Relaxed surfaces of Ta7C16Zr10O2 (P-3m1)

Miller indices refer to the conventional cell with roughly a = 3.2 Å, c = 46.7 Å. A slab's termination, or an adsorbate's site, needn't be the most stable one. Unless it was free, the lattice is the bulk crystal's, which may come from another functional.

A (0001) slab (16 C, 2 O, 7 Ta and 10 Zr atoms), relaxed in r2SCAN:
35
Lattice="3.2492 0 0 -1.6246 2.8139 0 0 0 59.4218" pbc="T T F"
O 0 1.876 7.477
Zr 1.625 0.938 8.417
C 0 0 9.824
Zr 0 1.876 11.2
C 1.625 0.938 12.598
Ta 0 0 13.849
C 0 1.876 15.099
Zr 1.625 0.938 16.488
C 0 0 17.89
Ta 0 1.876 19.14
C 1.625 0.938 20.38
Zr 0 0 21.78
C 0 1.876 23.18
Ta 1.625 0.938 24.42
C 0 0 25.671
Zr 0 1.876 27.067
C 1.625 0.938 28.464
Ta 0 0 29.711
C 0 1.876 30.958
Zr 1.625 0.938 32.354
C 0 0 33.751
Ta 0 1.876 35.001
C 1.625 0.938 36.242
Zr 0 0 37.642
C 0 1.876 39.042
Ta 1.625 0.938 40.282
C 0 0 41.531
Zr 0 1.876 42.934
C 1.625 0.938 44.323
Ta 0 0 45.573
C 0 1.876 46.824
Zr 1.625 0.938 48.222
C 0 0 49.598
Zr 0 1.876 51.005
O 1.625 0.938 51.945
